Relaxed structures: P6/mmm YSi2(10-10) on I-42d CuInTe2(103)

9 cells of YSi2(10-10) on 2 of CuInTe2(103), with [0001] along [3-1-1]; the film is strained by +0.0% and −4.5% in the plane and +2.6% along its normal. The learned potential PET-MAD placed the film on the substrate, for up to three pairs of terminations. DFT then relaxed up to 6 Å on each side of the interface, with the rest of the substrate held and the rest of the film rigid, and the same atoms of each slab alone.

The interface (28 Cu, 28 In, 72 Si, 56 Te and 36 Y atoms), relaxed in r2SCAN+rVV10:
220
Lattice="3.1044 11.19 0 -12.4177 0 0 0 0 51.2" pbc="T T F"
Te -7.89 6.761 6.711
Te -1.681 6.761 6.711
Te -7.982 2.164 7.512
Te -1.773 2.164 7.512
In -6.739 4.656 7.812
In -0.531 4.656 7.812
Te -4.712 8.886 8.366
Te 1.497 8.886 8.366
In -6.629 0.133 8.808
In -0.421 0.133 8.808
Cu -9.226 6.914 8.877
Cu -3.017 6.914 8.877
Te -10.659 4.775 9.426
Te -4.45 4.775 9.426
Cu -9.209 2.626 9.748
Cu -3 2.626 9.748
Te -10.723 0.633 10.495
Te -4.514 0.633 10.495
In -6.194 9.356 10.701
In 0.014 9.356 10.701
Te -8.003 7.272 11.154
Te -1.794 7.272 11.154
In -6.187 5.164 11.605
In 0.021 5.164 11.605
Te -7.757 2.844 11.889
Te -1.548 2.844 11.889
Cu -6.209 0.846 12.447
Cu 0 0.846 12.447
Te -4.444 9.884 12.877
Te 1.765 9.884 12.877
Cu -9.313 7.733 13.307
Cu -3.104 7.733 13.307
Te -4.657 5.758 13.855
Te 1.552 5.758 13.855
In -9.313 3.43 14.168
In -3.104 3.43 14.168
Te -11.078 1.278 14.598
Te -4.869 1.278 14.598
In -6.209 10.316 15.028
In 0 10.316 15.028
Te -7.761 7.988 15.341
Te -1.552 7.988 15.341
Cu -6.209 6.013 15.889
Cu 0 6.013 15.889
Te -7.549 3.862 16.319
Te -1.34 3.862 16.319
Cu -6.209 1.71 16.749
Cu 0 1.71 16.749
Te -4.657 10.925 17.297
Te 1.552 10.925 17.297
In -9.313 8.597 17.61
In -3.104 8.597 17.61
Te -4.869 6.445 18.04
Te 1.34 6.445 18.04
In -9.313 4.294 18.47
In -3.104 4.294 18.47
Te -10.865 1.965 18.783
Te -4.657 1.965 18.783
Cu -6.209 11.181 19.331
Cu 0 11.181 19.331
Te -7.549 9.029 19.761
Te -1.34 9.029 19.761
Cu -6.209 6.878 20.191
Cu 0 6.878 20.191
Te -7.761 4.903 20.739
Te -1.552 4.903 20.739
In -6.209 2.575 21.052
In 0 2.575 21.052
Te -7.973 0.423 21.482
Te -1.765 0.423 21.482
In -9.313 9.461 21.912
In -3.104 9.461 21.912
Te -4.657 7.133 22.225
Te 1.552 7.133 22.225
Cu -9.313 5.158 22.773
Cu -3.104 5.158 22.773
Te -10.653 3.007 23.203
Te -4.444 3.007 23.203
Cu -9.313 0.855 23.633
Cu -3.104 0.855 23.633
Te -7.761 10.07 24.181
Te -1.552 10.07 24.181
In -6.209 7.742 24.494
In 0 7.742 24.494
Te -7.973 5.59 24.924
Te -1.765 5.59 24.924
In -0.011 3.458 25.323
In -6.17 3.464 25.434
Te -1.507 1.095 25.638
Te -7.8 1.167 25.63
Cu -3.28 10.275 26.046
Cu -9.346 10.27 26.153
Te 1.772 8.138 26.62
Te -4.536 8.187 26.719
Cu -9.215 6.068 27.131
Cu -3.08 6.111 27.066
Te -10.862 4.124 27.561
Te -4.526 4.076 27.73
In -9.535 1.651 27.809
In -3.069 1.683 27.891
Te -1.867 10.824 28.102
Te -7.904 10.543 28.25
In 0.006 8.748 28.734
Te -7.529 6.201 29.032
Cu -0.306 4.441 29.229
Te -1.729 6.565 29.196
In -5.821 8.613 29.38
Te -7.584 2.223 29.846
Te -1.286 2.183 30.171
Cu -5.086 3.802 30.288
Cu -5.983 0.024 30.388
Cu -9.209 11.037 30.41
Si 1.107 10.085 30.684
Si -9.431 3.176 31.439
Si -8.322 6.898 31.385
Si -3.459 9.266 31.419
Si -5.114 1.812 31.53
Si -0.548 4.581 31.52
Si -4.438 5.7 31.468
Si -7.209 10.617 31.516
Si 0.515 8.038 31.611
Y -1.997 6.891 32.54
Y -7.843 0.641 32.672
Y -11.658 1.871 32.729
Y -2.981 3.22 32.723
Y -6.846 4.384 32.659
Y -5.837 8.128 32.65
Y -10.57 5.598 32.771
Y -9.519 9.255 32.839
Y -0.959 10.523 32.758
Si -1.665 0.648 33.747
Si -8.16 6.81 33.745
Si -5.422 1.919 33.816
Si -9.205 3.069 33.755
Si -0.569 4.366 33.84
Si -4.406 5.648 33.787
Si -3.41 9.334 33.765
Si 0.444 8.072 33.941
Si -7.176 10.613 33.856
Si -7.336 2.51 35.024
Si -2.489 5.041 35.026
Si -6.308 6.235 35.041
Si -5.275 9.98 35.032
Si -12.21 0.051 35.072
Si -3.525 1.27 35.062
Si -11.074 3.711 35.059
Si -10.022 7.421 35.092
Si -1.518 8.717 35.062
Y -3.928 7.509 36.223
Y -5.99 0.052 36.261
Y -9.761 1.276 36.285
Y -1.132 2.531 36.278
Y -4.936 3.773 36.262
Y -8.717 4.981 36.269
Y -0.102 6.25 36.282
Y -7.695 8.754 36.296
Y 0.915 9.982 36.274
Si -12.199 0.048 37.409
Si -3.576 1.291 37.409
Si -7.37 2.534 37.409
Si -11.164 3.778 37.409
Si -2.541 5.021 37.409
Si -6.335 6.264 37.409
Si -10.129 7.508 37.409
Si -1.506 8.751 37.409
Si -5.3 9.994 37.409
Si -1.68 0.666 38.642
Si -5.474 1.909 38.642
Si -9.268 3.153 38.642
Si -0.645 4.396 38.642
Si -4.44 5.639 38.642
Si -8.234 6.883 38.642
Si 0.39 8.126 38.642
Si -3.405 9.369 38.642
Si -7.199 10.613 38.642
Y -7.887 0.667 39.761
Y -11.682 1.911 39.761
Y -3.058 3.154 39.761
Y -6.853 4.397 39.761
Y -10.647 5.641 39.761
Y -2.024 6.884 39.761
Y -5.818 8.127 39.761
Y -9.612 9.371 39.761
Y -0.989 10.614 39.761
Si -1.68 0.666 40.976
Si -5.474 1.91 40.976
Si -9.268 3.153 40.976
Si -0.645 4.396 40.976
Si -4.439 5.64 40.976
Si -8.233 6.883 40.976
Si 0.39 8.127 40.976
Si -3.404 9.37 40.976
Si -7.199 10.613 40.976
Si -12.199 0.049 42.216
Si -3.575 1.293 42.216
Si -7.37 2.536 42.216
Si -11.164 3.779 42.216
Si -2.541 5.023 42.216
Si -6.335 6.266 42.216
Si -10.129 7.509 42.216
Si -1.506 8.753 42.216
Si -5.3 9.996 42.216
Y -5.993 0.047 43.404
Y -9.788 1.29 43.404
Y -1.164 2.533 43.404
Y -4.958 3.777 43.404
Y -8.753 5.02 43.404
Y -0.129 6.263 43.404
Y -3.924 7.507 43.404
Y -7.718 8.75 43.404
Y 0.905 9.993 43.404
Si -12.206 0.047 44.506
Si -3.582 1.29 44.506
Si -7.377 2.533 44.506
Si -11.171 3.777 44.506
Si -2.547 5.02 44.506
Si -6.342 6.263 44.506
Si -10.136 7.507 44.506
Si -1.513 8.75 44.506
Si -5.307 9.993 44.506

The strained slab of P6/mmm YSi2(10-10) alone (72 Si and 36 Y atoms), relaxed in r2SCAN+rVV10:
108
Lattice="3.1044 11.19 0 -12.4177 0 0 0 0 26.88" pbc="T T F"
Si -1.644 0.68 6.974
Si -5.438 1.923 6.974
Si -9.233 3.167 6.974
Si -0.609 4.41 6.974
Si -4.404 5.653 6.974
Si -8.198 6.897 6.974
Si 0.425 8.14 6.974
Si -3.369 9.383 6.974
Si -7.163 10.627 6.974
Y -7.852 0.68 8.091
Y -11.647 1.923 8.091
Y -3.023 3.167 8.091
Y -6.818 4.41 8.091
Y -10.612 5.653 8.091
Y -1.989 6.897 8.091
Y -5.783 8.14 8.091
Y -9.577 9.383 8.091
Y -0.954 10.627 8.091
Si -1.643 0.681 9.255
Si -5.437 1.924 9.255
Si -9.232 3.167 9.255
Si -0.608 4.411 9.255
Si -4.403 5.654 9.255
Si -8.197 6.897 9.255
Si 0.427 8.141 9.255
Si -3.368 9.384 9.255
Si -7.162 10.627 9.255
Si -12.164 0.057 10.49
Si -3.541 1.301 10.49
Si -7.335 2.544 10.49
Si -11.129 3.787 10.49
Si -2.506 5.031 10.49
Si -6.3 6.274 10.49
Si -10.095 7.517 10.49
Si -1.471 8.761 10.49
Si -5.265 10.004 10.49
Y -5.955 0.058 11.701
Y -9.749 1.302 11.701
Y -1.126 2.545 11.701
Y -4.92 3.788 11.701
Y -8.715 5.032 11.701
Y -0.091 6.275 11.701
Y -3.885 7.518 11.701
Y -7.68 8.761 11.701
Y 0.944 10.005 11.701
Si -12.163 0.06 12.823
Si -3.54 1.303 12.823
Si -7.334 2.546 12.823
Si -11.129 3.789 12.823
Si -2.505 5.033 12.823
Si -6.3 6.276 12.823
Si -10.094 7.52 12.823
Si -1.47 8.763 12.823
Si -5.265 10.006 12.823
Si -1.644 0.678 14.056
Si -5.439 1.921 14.056
Si -9.233 3.164 14.056
Si -0.61 4.408 14.056
Si -4.404 5.651 14.056
Si -8.198 6.894 14.056
Si 0.425 8.138 14.056
Si -3.369 9.381 14.056
Si -7.163 10.624 14.056
Y -7.852 0.679 15.175
Y -11.646 1.923 15.175
Y -3.023 3.166 15.175
Y -6.817 4.409 15.175
Y -10.611 5.653 15.175
Y -1.988 6.896 15.175
Y -5.782 8.139 15.175
Y -9.577 9.383 15.175
Y -0.953 10.626 15.175
Si -1.644 0.678 16.39
Si -5.438 1.922 16.39
Si -9.233 3.165 16.39
Si -0.609 4.408 16.39
Si -4.404 5.652 16.39
Si -8.198 6.895 16.39
Si 0.425 8.138 16.39
Si -3.369 9.382 16.39
Si -7.163 10.625 16.39
Si -12.163 0.061 17.63
Si -3.54 1.305 17.63
Si -7.334 2.548 17.63
Si -11.128 3.791 17.63
Si -2.505 5.035 17.63
Si -6.299 6.278 17.63
Si -10.094 7.521 17.63
Si -1.47 8.764 17.63
Si -5.264 10.008 17.63
Y -5.958 0.059 18.818
Y -9.752 1.302 18.818
Y -1.129 2.545 18.818
Y -4.923 3.789 18.818
Y -8.717 5.032 18.818
Y -0.094 6.275 18.818
Y -3.888 7.519 18.818
Y -7.682 8.762 18.818
Y 0.941 10.005 18.818
Si -12.17 0.059 19.92
Si -3.547 1.302 19.92
Si -7.341 2.545 19.92
Si -11.135 3.789 19.92
Si -2.512 5.032 19.92
Si -6.306 6.275 19.92
Si -10.1 7.519 19.92
Si -1.477 8.762 19.92
Si -5.271 10.005 19.92

The interface (28 Cu, 28 In, 72 Si, 56 Te and 36 Y atoms), relaxed in r2SCAN+rVV10:
220
Lattice="3.1044 11.19 0 -12.4177 0 0 0 0 51.2" pbc="T T F"
Te -11.093 4.618 6.62
Te -4.885 4.618 6.62
Cu -9.465 6.138 7.529
Cu -3.256 6.138 7.529
Te -11.09 0.71 7.562
Te -4.881 0.71 7.562
Cu -9.791 2.869 7.932
Cu -3.582 2.869 7.932
In -6.677 9.895 8.769
In -0.468 9.895 8.769
Te -7.822 7.319 8.887
Te -1.613 7.319 8.887
In -6.075 5.072 9.076
In 0.134 5.072 9.076
Te -7.765 2.821 9.466
Te -1.556 2.821 9.466
Cu -6.02 0.845 9.866
Cu 0.189 0.845 9.866
Te -4.426 9.941 10.421
Te 1.783 9.941 10.421
Cu -9.378 7.736 10.909
Cu -3.169 7.736 10.909
Te -4.664 5.717 11.429
Te 1.545 5.717 11.429
In -9.29 3.417 11.736
In -3.081 3.417 11.736
Te -11.078 1.278 12.166
Te -4.869 1.278 12.166
In -6.209 10.316 12.597
In 0 10.316 12.597
Te -7.761 7.988 12.909
Te -1.552 7.988 12.909
Cu -6.209 6.013 13.457
Cu 0 6.013 13.457
Te -7.549 3.862 13.887
Te -1.34 3.862 13.887
Cu -6.209 1.71 14.318
Cu 0 1.71 14.318
Te -4.657 10.925 14.866
Te 1.552 10.925 14.866
In -9.313 8.597 15.178
In -3.104 8.597 15.178
Te -4.869 6.445 15.608
Te 1.34 6.445 15.608
In -9.313 4.294 16.039
In -3.104 4.294 16.039
Te -10.865 1.965 16.351
Te -4.657 1.965 16.351
Cu -6.209 11.181 16.899
Cu 0 11.181 16.899
Te -7.549 9.029 17.329
Te -1.34 9.029 17.329
Cu -6.209 6.878 17.76
Cu 0 6.878 17.76
Te -7.761 4.903 18.308
Te -1.552 4.903 18.308
In -6.209 2.575 18.62
In 0 2.575 18.62
Te -7.973 0.423 19.05
Te -1.765 0.423 19.05
In -9.313 9.461 19.481
In -3.104 9.461 19.481
Te -4.657 7.133 19.793
Te 1.552 7.133 19.793
Cu -9.313 5.158 20.341
Cu -3.104 5.158 20.341
Te -10.653 3.007 20.771
Te -4.444 3.007 20.771
Cu -9.313 0.855 21.201
Cu -3.104 0.855 21.201
Te -7.761 10.07 21.75
Te -1.552 10.07 21.75
In -6.209 7.742 22.062
In 0 7.742 22.062
Te -7.973 5.59 22.492
Te -1.765 5.59 22.492
In -6.209 3.439 22.922
In 0 3.439 22.922
Te -7.761 1.11 23.235
Te -1.552 1.11 23.235
Cu -9.313 10.326 23.783
Cu -3.104 10.326 23.783
Te -4.444 8.174 24.213
Te 1.765 8.174 24.213
Cu -9.313 6.023 24.643
Cu -3.104 6.023 24.643
Te -10.841 4.046 25.154
Te -4.66 4.048 25.174
In -9.351 1.671 25.477
In -3.146 1.703 25.488
Te -7.94 10.671 25.906
Te -1.721 10.68 25.943
In -6.168 8.511 26.401
In 0.075 8.529 26.433
Te -1.646 6.31 26.743
Te -7.834 6.298 26.755
Cu -0.131 4.276 27.04
Cu -6.331 4.273 27.091
Te -7.515 2.046 27.567
Te -1.309 2.068 27.567
Cu 2.979 11.026 27.931
Cu -3.173 11.034 28.005
Te 1.599 9.061 28.717
Te -4.765 9.212 28.753
Te -10.938 4.853 28.989
In -3.27 6.843 29.082
Te -5.01 4.572 29.256
In -8.836 6.978 29.456
In -9.315 2.649 29.626
In -2.318 3.486 29.83
Te -10.936 0.2 30.009
Te -4.555 0.149 30.138
Si -0.463 0.994 31.52
Si -2.792 5.786 31.52
Si -6.786 7.113 31.458
Si -3.962 2.206 31.621
Si -7.743 3.324 31.606
Si 0.805 4.538 31.606
Si -1.937 9.277 31.628
Si 1.876 8.295 31.661
Si -5.557 10.723 31.652
Y -5.376 4.623 32.518
Y -6.392 0.838 32.791
Y -9.187 5.806 32.799
Y -4.373 8.284 32.767
Y -8.108 9.555 32.795
Y 0.515 10.714 32.804
Y -10.213 2.091 32.858
Y -1.543 3.378 32.862
Y -0.445 7.024 32.886
Si -0.172 0.805 33.846
Si -2.963 5.847 33.842
Si -6.753 7.014 33.799
Si -3.946 2.039 33.926
Si -7.767 3.334 33.909
Si -1.916 9.564 33.941
Si -5.718 10.796 33.948
Si 0.852 4.573 33.989
Si 1.946 8.287 33.99
Si -10.733 0.209 35.147
Si -5.848 2.71 35.113
Si -4.859 6.41 35.108
Si -2.036 1.404 35.151
Si -9.652 3.94 35.172
Si -1.09 5.22 35.178
Si -8.57 7.614 35.168
Si -0.006 8.902 35.168
Si -3.825 10.166 35.161
Y -4.487 0.213 36.384
Y -8.274 1.456 36.38
Y 0.336 2.689 36.39
Y -3.468 3.933 36.38
Y -7.213 5.153 36.351
Y 1.389 6.412 36.395
Y -2.443 7.674 36.382
Y -6.202 8.905 36.37
Y 2.422 10.133 36.383
Si -10.693 0.201 37.521
Si -2.069 1.445 37.521
Si -5.864 2.688 37.521
Si -9.658 3.931 37.521
Si -1.034 5.175 37.521
Si -4.829 6.418 37.521
Si -8.623 7.661 37.521
Si 0 8.905 37.521
Si -3.794 10.148 37.521
Si -0.174 0.82 38.754
Si -3.968 2.063 38.754
Si -7.762 3.306 38.754
Si 0.861 4.55 38.754
Si -2.933 5.793 38.754
Si -6.727 7.036 38.754
Si 1.896 8.28 38.754
Si -1.898 9.523 38.754
Si -5.693 10.766 38.754
Y -6.381 0.821 39.873
Y -10.175 2.064 39.873
Y -1.552 3.308 39.873
Y -5.346 4.551 39.873
Y -9.14 5.794 39.873
Y -0.517 7.038 39.873
Y -4.311 8.281 39.873
Y -8.106 9.524 39.873
Y 0.518 10.768 39.873
Si -0.173 0.82 41.088
Si -3.967 2.063 41.088
Si -7.762 3.307 41.088
Si 0.862 4.55 41.088
Si -2.933 5.794 41.088
Si -6.727 7.037 41.088
Si 1.896 8.28 41.088
Si -1.898 9.524 41.088
Si -5.692 10.767 41.088
Si -10.692 0.203 42.328
Si -2.069 1.446 42.328
Si -5.863 2.69 42.328
Si -9.658 3.933 42.328
Si -1.034 5.176 42.328
Si -4.828 6.42 42.328
Si -8.623 7.663 42.328
Si 0.001 8.906 42.328
Si -3.794 10.15 42.328
Y -4.487 0.2 43.516
Y -8.281 1.444 43.516
Y 0.342 2.687 43.516
Y -3.452 3.93 43.516
Y -7.246 5.174 43.516
Y 1.377 6.417 43.516
Y -2.417 7.66 43.516
Y -6.212 8.904 43.516
Y 2.412 10.147 43.516
Si -10.699 0.2 44.618
Si -2.076 1.444 44.618
Si -5.87 2.687 44.618
Si -9.664 3.93 44.618
Si -1.041 5.174 44.618
Si -4.835 6.417 44.618
Si -8.63 7.66 44.618
Si -0.006 8.904 44.618
Si -3.8 10.147 44.618
